Relaxed structures from a DFT study of interstitial Li at the In core of the Lomer edge dislocation in InP (F-43m)

They can include metastable forms and reference structures, such as a clean host or a free molecule. Learned potentials proposed many of the starting structures, and made any amorphous part.

The defect in the perfect supercell (In288LiP288, charge -1), relaxed in r2SCAN:
577
Lattice="21.7031 -20.4618 0 21.7031 20.4618 0 0 0 16.707" pbc="T T T"
P 21.7 -17.906 0.002
In 24.111 -17.055 0.002
P 16.879 -14.49 0.001
P 24.109 -14.496 0.002
In 19.29 -13.64 0.001
In 26.518 -13.647 0.004
P 12.057 -11.081 0.002
P 19.289 -11.082 0.001
P 26.504 -11.088 0.005
In 14.468 -10.229 0.001
In 21.699 -10.23 0.001
In 28.901 -10.223 0.033
P 14.469 -7.672 0.001
P 21.703 -7.673 -0.001
In 9.646 -6.82 0.002
In 16.88 -6.821 0
In 24.112 -6.82 -0.001
In 31.357 -6.826 -0.002
P 9.646 -4.262 0.001
P 16.88 -4.263 0
P 38.58 -4.268 0.003
In 4.824 -3.41 0.001
In 12.057 -3.411 0
In 19.291 -3.412 -0.001
In 26.523 -3.408 -0.001
In 33.74 -3.377 0.034
P 4.823 -0.852 0.001
P 12.057 -0.852 0
P 19.293 -0.854 -0.002
P 26.526 -0.852 -0.001
P 40.993 -0.854 0.001
P 33.757 -0.83 0.007
In -0.001 -0.001 0.003
In 7.235 -0.001 0.001
In 14.469 -0.003 -0.001
In 28.936 0.002 0.001
In 36.174 0.01 0.006
P 7.235 2.559 0
P 14.47 2.558 -0.001
P 21.705 2.556 -0.002
P 28.938 2.558 0
P 36.171 2.565 0.003
In 9.647 3.407 0.001
In 24.117 3.409 -0.001
In 31.348 3.415 0.002
In 38.584 3.415 0.002
P 9.65 5.972 0.002
P 24.117 5.967 0
P 31.349 5.972 0.001
In 19.298 6.816 -0.001
In 26.529 6.821 0
In 33.76 6.824 0.003
P 26.528 9.378 0.001
In 28.94 10.233 0.001
P 21.704 12.788 0.003
P 28.938 12.79 0.001
In 24.118 13.642 0.003
P 24.114 16.199 0.002
In 19.294 17.05 0.003
In 14.556 10.17 0.144
In 20.496 -17.051 2.09
P 20.494 -14.494 2.09
P 27.73 -14.496 2.089
In 15.674 -13.638 2.09
In 22.904 -13.642 2.091
P 15.673 -11.082 2.09
P 22.9 -11.085 2.091
P 30.149 -11.086 2.087
In 10.852 -10.229 2.09
In 18.084 -10.23 2.089
In 25.306 -10.23 2.095
P 10.851 -7.672 2.09
P 18.085 -7.672 2.088
P 25.322 -7.673 2.086
P 32.553 -7.673 2.09
In 13.263 -6.82 2.09
In 20.496 -6.822 2.088
In 27.732 -6.817 2.089
In 34.962 -6.825 2.079
P 6.028 -4.263 2.09
P 13.263 -4.262 2.089
P 20.498 -4.264 2.086
P 27.73 -4.262 2.087
P 34.97 -4.267 2.087
In 8.44 -3.411 2.089
In 15.674 -3.412 2.088
In 22.908 -3.411 2.086
In 30.139 -3.411 2.088
In 37.379 -3.404 2.091
P 1.205 -0.852 2.091
P 8.439 -0.853 2.089
P 15.675 -0.853 2.088
P 22.909 -0.854 2.086
P 30.143 -0.854 2.088
P 37.378 -0.85 2.09
In 3.617 -0.001 2.09
In 10.851 -0.004 2.088
In 18.086 -0.003 2.086
In 25.32 0 2.087
In 32.549 0.014 2.098
In 39.791 0.003 2.09
P 3.616 2.557 2.09
P 10.851 2.556 2.089
P 18.087 2.557 2.084
P 25.322 2.557 2.087
P 32.553 2.567 2.093
P 39.788 2.559 2.09
In 6.027 3.407 2.089
In 13.26 3.407 2.085
In 20.5 3.406 2.086
In 27.733 3.411 2.089
In 34.965 3.416 2.092
P 13.258 5.972 2.083
P 20.501 5.966 2.087
P 27.733 5.968 2.089
P 34.965 5.972 2.091
In 8.435 6.816 2.09
In 15.683 6.773 2.098
In 22.913 6.82 2.088
In 30.144 6.823 2.09
P 22.91 9.378 2.087
P 30.144 9.38 2.089
In 10.855 10.236 2.077
In 18.134 10.239 2.098
In 25.323 10.231 2.089
P 18.08 12.792 2.084
P 25.321 12.789 2.091
In 20.499 13.645 2.089
In 27.733 13.642 2.09
P 20.498 16.2 2.091
In 22.912 17.053 2.091
P 15.732 9.338 2.176
P 21.702 -17.904 4.178
In 24.113 -17.052 4.178
P 16.878 -14.493 4.178
P 24.113 -14.494 4.178
In 19.289 -13.641 4.178
In 26.523 -13.642 4.177
P 12.056 -11.082 4.179
P 19.288 -11.083 4.178
P 26.527 -11.084 4.175
In 14.467 -10.23 4.178
In 21.698 -10.231 4.18
In 28.937 -10.231 4.177
P 14.468 -7.672 4.178
P 21.703 -7.673 4.176
P 28.937 -7.674 4.177
In 9.646 -6.82 4.178
In 16.879 -6.821 4.177
In 24.114 -6.82 4.174
In 31.344 -6.817 4.18
P 9.645 -4.262 4.178
P 16.879 -4.263 4.176
P 24.114 -4.263 4.174
P 31.349 -4.262 4.176
P 38.584 -4.261 4.177
In 4.824 -3.41 4.178
In 12.057 -3.412 4.177
In 19.291 -3.413 4.174
In 26.523 -3.409 4.178
In 33.759 -3.41 4.178
P 4.822 -0.853 4.178
P 12.057 -0.853 4.177
P 19.292 -0.855 4.173
P 26.526 -0.853 4.176
P 33.761 -0.853 4.177
P 40.995 -0.851 4.178
In 0.001 0.001 4.179
In 7.234 -0.002 4.177
In 14.468 -0.002 4.175
In 21.703 -0.003 4.174
In 28.936 0 4.176
In 36.171 0.004 4.179
P 7.233 2.557 4.177
P 14.468 2.558 4.174
P 21.705 2.555 4.174
P 28.938 2.557 4.177
P 36.171 2.56 4.179
In 9.644 3.406 4.177
In 16.885 3.393 4.179
In 24.116 3.409 4.175
In 31.347 3.415 4.181
In 38.582 3.412 4.178
P 9.645 5.966 4.176
P 16.891 5.951 4.186
P 24.117 5.967 4.176
P 31.348 5.972 4.179
In 12.055 6.816 4.176
In 19.301 6.814 4.177
In 26.529 6.821 4.177
In 33.759 6.823 4.18
P 12.054 9.376 4.169
P 19.311 9.373 4.187
P 26.529 9.378 4.176
In 14.456 10.24 4.207
In 21.721 10.232 4.182
In 28.94 10.233 4.177
P 14.469 12.793 4.17
P 21.703 12.789 4.177
P 28.937 12.79 4.178
In 16.883 13.645 4.178
In 24.116 13.643 4.179
P 24.115 16.2 4.179
In 19.294 17.055 4.179
In 20.497 -17.05 6.267
P 20.496 -14.493 6.266
P 27.73 -14.496 6.265
In 15.673 -13.64 6.266
In 22.907 -13.641 6.266
P 15.672 -11.083 6.266
P 22.909 -11.084 6.265
P 30.141 -11.087 6.264
In 10.851 -10.229 6.267
In 18.082 -10.23 6.265
In 25.321 -10.232 6.264
In 32.547 -10.231 6.262
P 10.851 -7.672 6.267
P 18.086 -7.673 6.265
P 25.319 -7.674 6.263
P 32.556 -7.674 6.263
In 13.262 -6.821 6.266
In 20.497 -6.821 6.264
In 27.728 -6.82 6.265
In 34.964 -6.814 6.263
P 6.028 -4.262 6.266
P 13.262 -4.263 6.266
P 20.496 -4.263 6.264
P 27.732 -4.263 6.265
P 34.968 -4.26 6.265
In 8.44 -3.411 6.266
In 15.673 -3.411 6.265
In 22.907 -3.411 6.262
In 30.14 -3.408 6.264
In 37.38 -3.405 6.265
P 1.205 -0.852 6.267
P 8.439 -0.853 6.266
P 15.673 -0.853 6.264
P 22.909 -0.854 6.263
P 30.143 -0.852 6.265
P 37.378 -0.85 6.266
In 3.617 -0.001 6.267
In 10.85 -0.003 6.265
In 18.088 -0.012 6.264
In 25.319 0 6.264
In 32.554 0 6.266
In 39.79 0.004 6.266
P 18.093 2.545 6.264
P 3.615 2.557 6.266
P 10.851 2.556 6.265
P 25.32 2.557 6.264
P 32.554 2.557 6.267
P 39.788 2.56 6.266
In 6.026 3.408 6.265
In 13.262 3.404 6.264
In 20.502 3.404 6.264
In 27.731 3.41 6.265
In 34.965 3.413 6.267
P 13.262 5.965 6.263
P 20.505 5.963 6.264
P 27.732 5.968 6.266
P 34.965 5.969 6.267
In 8.436 6.816 6.264
In 15.674 6.81 6.263
In 22.916 6.818 6.266
In 30.142 6.825 6.266
P 15.686 9.37 6.263
P 22.922 9.376 6.267
P 30.142 9.381 6.266
In 18.096 10.235 6.264
In 25.332 10.232 6.267
P 18.088 12.79 6.265
P 25.32 12.789 6.268
In 20.503 13.644 6.267
In 27.732 13.642 6.266
P 20.498 16.2 6.266
In 22.911 17.053 6.268
In 31.344 -6.817 8.345
In 16.885 3.393 8.349
P 16.892 5.952 8.341
In 12.054 6.816 8.348
P 19.311 9.373 8.342
In 14.457 10.239 8.319
P 21.702 -17.904 8.355
In 24.113 -17.052 8.354
P 16.878 -14.493 8.354
P 24.113 -14.494 8.354
In 19.289 -13.641 8.354
In 26.523 -13.642 8.352
P 12.056 -11.082 8.355
P 19.288 -11.083 8.352
P 26.527 -11.084 8.354
In 14.467 -10.23 8.355
In 21.698 -10.231 8.35
In 28.937 -10.231 8.352
P 14.468 -7.672 8.355
P 21.703 -7.673 8.352
P 28.937 -7.674 8.354
In 9.646 -6.82 8.355
In 16.879 -6.821 8.353
In 24.113 -6.82 8.351
P 9.645 -4.262 8.355
P 16.879 -4.263 8.353
P 24.114 -4.263 8.351
P 31.349 -4.262 8.352
P 38.584 -4.261 8.353
In 4.824 -3.41 8.355
In 12.057 -3.412 8.354
In 19.291 -3.413 8.353
In 26.523 -3.409 8.352
In 33.759 -3.41 8.352
P 4.822 -0.853 8.355
P 12.057 -0.853 8.353
P 19.292 -0.855 8.355
P 26.525 -0.853 8.352
P 33.761 -0.853 8.355
P 40.995 -0.851 8.354
In 0.001 0.001 8.355
In 7.234 -0.002 8.354
In 14.467 -0.002 8.353
In 21.703 -0.003 8.351
In 28.936 0 8.353
In 36.171 0.004 8.354
P 7.233 2.557 8.353
P 14.468 2.558 8.354
P 21.705 2.555 8.353
P 28.937 2.557 8.353
P 36.171 2.56 8.355
In 9.643 3.406 8.352
In 24.116 3.409 8.354
In 31.346 3.416 8.352
In 38.582 3.412 8.354
P 9.645 5.966 8.352
P 24.117 5.967 8.355
P 31.348 5.972 8.354
In 19.301 6.814 8.352
In 26.529 6.821 8.354
In 33.759 6.823 8.355
P 12.054 9.376 8.355
P 26.529 9.378 8.358
In 21.72 10.232 8.351
In 28.94 10.233 8.356
P 14.469 12.792 8.357
P 21.702 12.789 8.357
P 28.937 12.79 8.355
In 16.883 13.645 8.35
In 24.116 13.643 8.357
P 24.114 16.199 8.356
In 19.294 17.055 8.354
In 20.496 -17.051 10.443
P 20.494 -14.494 10.442
P 27.73 -14.496 10.44
In 15.674 -13.638 10.442
In 22.904 -13.643 10.441
P 15.673 -11.082 10.443
P 22.9 -11.085 10.439
P 30.15 -11.086 10.442
In 10.852 -10.229 10.444
In 18.084 -10.23 10.441
In 25.306 -10.231 10.433
P 10.851 -7.672 10.444
P 18.085 -7.672 10.441
P 25.322 -7.673 10.44
P 32.553 -7.673 10.436
In 13.263 -6.82 10.443
In 20.496 -6.822 10.441
In 27.731 -6.817 10.441
In 34.962 -6.825 10.448
P 6.028 -4.263 10.443
P 13.263 -4.262 10.443
P 20.497 -4.264 10.441
P 27.73 -4.262 10.442
P 34.97 -4.268 10.442
In 8.44 -3.411 10.443
In 15.674 -3.412 10.441
In 22.908 -3.411 10.439
In 30.139 -3.412 10.44
In 37.379 -3.404 10.439
P 1.205 -0.852 10.444
P 8.439 -0.853 10.442
P 15.675 -0.853 10.441
P 22.909 -0.854 10.44
P 30.143 -0.854 10.442
P 37.377 -0.85 10.442
In 3.617 -0.001 10.443
In 10.851 -0.004 10.442
In 18.086 -0.003 10.442
In 25.32 0 10.441
In 32.549 0.014 10.434
In 39.791 0.003 10.442
P 3.616 2.557 10.443
P 10.85 2.556 10.44
P 18.087 2.557 10.444
P 25.322 2.557 10.441
P 32.553 2.567 10.44
P 39.787 2.559 10.443
In 6.027 3.407 10.441
In 13.26 3.407 10.442
In 20.499 3.406 10.441
In 27.733 3.411 10.442
In 34.965 3.416 10.442
P 13.258 5.972 10.442
P 20.501 5.965 10.442
P 27.733 5.968 10.443
P 34.965 5.972 10.443
In 8.435 6.816 10.438
In 15.683 6.772 10.43
In 22.913 6.82 10.443
In 30.144 6.823 10.443
P 15.733 9.337 10.35
P 22.91 9.378 10.446
P 30.144 9.38 10.444
In 10.855 10.236 10.447
In 18.135 10.239 10.431
In 25.323 10.231 10.446
P 18.08 12.792 10.444
P 25.321 12.788 10.444
In 20.499 13.645 10.446
In 27.733 13.642 10.443
P 20.498 16.2 10.442
In 22.911 17.053 10.444
In 14.555 10.171 12.382
P 21.7 -17.906 12.531
In 24.111 -17.055 12.53
P 16.879 -14.491 12.531
P 24.108 -14.497 12.53
In 19.29 -13.64 12.531
In 26.518 -13.647 12.525
P 12.057 -11.081 12.532
P 19.289 -11.082 12.53
P 26.503 -11.088 12.523
In 14.468 -10.229 12.531
In 21.699 -10.231 12.53
In 28.899 -10.223 12.496
P 14.469 -7.672 12.531
P 21.703 -7.674 12.529
P 28.943 -7.67 12.534
In 9.646 -6.82 12.532
In 16.88 -6.82 12.53
In 24.112 -6.82 12.527
In 31.358 -6.827 12.529
P 9.646 -4.262 12.531
P 16.88 -4.263 12.53
P 24.114 -4.263 12.528
P 31.348 -4.269 12.533
P 38.58 -4.268 12.527
In 4.824 -3.41 12.532
In 12.057 -3.411 12.531
In 19.291 -3.412 12.529
In 26.523 -3.408 12.53
In 33.74 -3.377 12.496
P 4.823 -0.852 12.531
P 12.057 -0.852 12.53
P 19.293 -0.854 12.53
P 26.526 -0.852 12.529
P 40.992 -0.854 12.531
P 33.756 -0.829 12.525
In -0.001 -0.002 12.532
In 7.235 -0.001 12.53
In 14.469 -0.003 12.529
In 21.704 -0.002 12.528
In 28.936 0.002 12.529
In 36.174 0.01 12.527
P 7.235 2.559 12.53
P 14.469 2.558 12.529
P 21.705 2.556 12.529
P 28.938 2.558 12.53
P 36.171 2.565 12.531
In 9.648 3.408 12.528
In 16.881 3.407 12.533
In 24.117 3.409 12.53
In 31.348 3.415 12.531
In 38.584 3.415 12.53
P 9.65 5.972 12.526
P 16.882 5.971 12.536
P 24.117 5.967 12.531
P 31.349 5.972 12.532
In 12.061 6.826 12.536
In 19.298 6.816 12.529
In 26.529 6.821 12.531
In 33.76 6.824 12.532
P 19.29 9.376 12.537
P 26.528 9.378 12.533
In 21.707 10.231 12.536
In 28.939 10.233 12.532
P 21.704 12.788 12.532
P 28.938 12.79 12.532
In 16.876 13.636 12.538
In 24.118 13.642 12.533
P 24.114 16.199 12.533
In 19.294 17.05 12.53
P 12.076 9.405 12.561
P 14.45 12.763 12.562
In 20.499 -17.048 14.62
P 20.496 -14.491 14.62
P 27.713 -14.508 14.618
In 15.674 -13.638 14.62
In 22.906 -13.641 14.62
P 15.673 -11.082 14.62
P 22.903 -11.084 14.619
P 30.029 -11.124 14.617
In 32.378 -10.293 14.615
In 10.852 -10.229 14.621
In 18.084 -10.23 14.619
In 25.31 -10.229 14.618
P 10.852 -7.672 14.62
P 18.086 -7.672 14.618
P 25.319 -7.672 14.617
P 32.593 -7.701 14.617
In 13.263 -6.82 14.62
In 20.496 -6.821 14.618
In 27.726 -6.818 14.619
In 34.965 -6.633 14.617
P 6.028 -4.262 14.62
P 13.263 -4.262 14.619
P 20.497 -4.264 14.617
P 27.731 -4.262 14.618
P 34.965 -4.141 14.618
In 8.44 -3.411 14.62
In 15.674 -3.411 14.618
In 22.907 -3.411 14.616
In 30.139 -3.406 14.617
In 37.416 -3.378 14.619
P 1.203 -0.854 14.621
P 8.439 -0.852 14.619
P 15.675 -0.852 14.618
P 22.91 -0.853 14.616
P 30.142 -0.851 14.618
P 37.383 -0.83 14.62
In 3.615 -0.005 14.62
In 10.851 -0.003 14.619
In 18.087 -0.004 14.618
In 25.32 0.001 14.617
In 32.549 0.01 14.62
In 39.798 0.013 14.62
P 3.61 2.552 14.62
P 10.851 2.558 14.618
P 18.089 2.555 14.618
P 25.322 2.558 14.618
P 32.554 2.565 14.62
P 39.791 2.566 14.62
In 6.02 3.397 14.618
In 13.263 3.4 14.617
In 20.501 3.407 14.617
In 27.733 3.411 14.619
In 34.966 3.416 14.621
P 13.264 5.964 14.616
P 20.5 5.966 14.618
P 27.733 5.968 14.619
P 34.965 5.972 14.621
In 8.423 6.773 14.618
In 15.667 6.826 14.617
In 22.913 6.818 14.619
In 30.144 6.824 14.62
P 15.638 9.405 14.617
P 22.913 9.376 14.62
P 30.144 9.38 14.62
In 18.079 10.237 14.618
In 25.325 10.232 14.621
Li 13.256 11.089 14.617
P 18.09 12.79 14.618
P 25.32 12.789 14.621
In 20.506 13.644 14.621
In 27.733 13.642 14.62
P 20.496 16.199 14.62
In 22.91 17.051 14.621
P 28.943 -7.67 16.703
P 24.114 -4.263 16.704
P 31.347 -4.269 16.702
In 21.704 -0.002 16.704
In 16.881 3.407 16.702
P 16.882 5.971 16.699
In 12.061 6.826 16.696
P 12.076 9.405 16.671
P 19.29 9.376 16.7
In 21.707 10.231 16.705
P 14.449 12.763 16.672
In 16.875 13.636 16.698
